Relaxed point defects in Ag2SiSeS2 (Cmc21)

Each is one defect in a periodic cell, named by the atoms that it adds and removes. Nearby atoms may have rearranged, and its site needn't be the most stable one. Unless it was free, the lattice is the bulk crystal's, which may come from another functional.

One Ag vacancy (Ag23S24Se12Si12), relaxed in r2SCAN+rVV10:
71
Lattice="11.5347 0 0 -17.302 -10.6466 0 0 0 -12.9814" pbc="T T T"
Ag -3.859 -2.594 -12.951
Se -11.451 -9.668 -10.896
Se -5.841 -6.101 -10.925
Se 0.032 -2.578 -10.904
S -4.061 -9.221 -10.826
S -7.552 -9.255 -10.551
S -1.754 -5.766 -10.57
S 3.989 -2.111 -10.561
S 1.78 -5.703 -10.524
S 7.551 -2.193 -10.477
Si -5.749 -8.284 -10.103
Si -0.015 -4.738 -10.056
Si 5.779 -1.177 -10.037
Ag -1.964 -8.206 -9.86
Ag -3.903 -4.617 -9.799
Ag 9.714 -0.975 -9.761
Ag 1.871 -0.802 -9.785
Ag -9.628 -8.047 -9.685
Ag 3.883 -4.447 -9.728
Se -5.74 -8.11 -7.705
Se -0.036 -4.557 -7.674
Se 5.765 -1.017 -7.656
S -13.298 -8.53 -7.353
S -7.533 -4.972 -7.277
S -3.98 -4.977 -7.299
S -1.762 -1.4 -7.276
S 1.788 -1.432 -7.343
S -9.739 -8.54 -7.232
Si -11.537 -9.503 -6.785
Si -5.753 -5.964 -6.801
Si 0.012 -2.393 -6.802
Ag -15.435 -9.72 -6.511
Ag -1.859 -6.204 -6.487
Ag -9.704 -6.139 -6.522
Ag -3.9 -2.613 -6.513
Ag 3.905 -2.605 -6.457
Ag -7.545 -9.683 -6.445
Se -11.624 -9.635 -4.409
Se -5.763 -6.098 -4.424
Se 0.081 -2.533 -4.423
S -3.968 -9.198 -4.064
S 7.542 -2.116 -4.051
S -7.525 -9.228 -3.983
S -1.774 -5.665 -4.042
S 1.77 -5.7 -4.039
S 3.966 -2.106 -3.998
Si -5.743 -8.244 -3.491
Si 0.01 -4.69 -3.542
Si 5.764 -1.147 -3.526
Ag -9.733 -8.088 -3.281
Ag 3.909 -4.496 -3.28
Ag -3.929 -4.481 -3.234
Ag 9.726 -0.987 -3.245
Ag -1.889 -7.955 -3.057
Ag 1.864 -0.85 -3.088
Se -0.027 -4.514 -1.178
Se 5.81 -1.025 -1.159
Se -5.54 -8.124 -1.143
S -9.773 -8.496 -0.801
S -7.533 -4.968 -0.811
S -3.978 -4.951 -0.77
S -1.772 -1.369 -0.762
S -13.407 -8.69 -0.689
S 1.725 -1.218 -0.648
Si -11.544 -9.496 -0.3
Si -5.758 -5.967 -0.319
Si 0.029 -2.337 -0.3
Ag -7.534 -9.571 -0.087
Ag -1.857 -6.277 -0.095
Ag 3.791 -2.565 -0.091
Ag -9.703 -6.115 -0.024
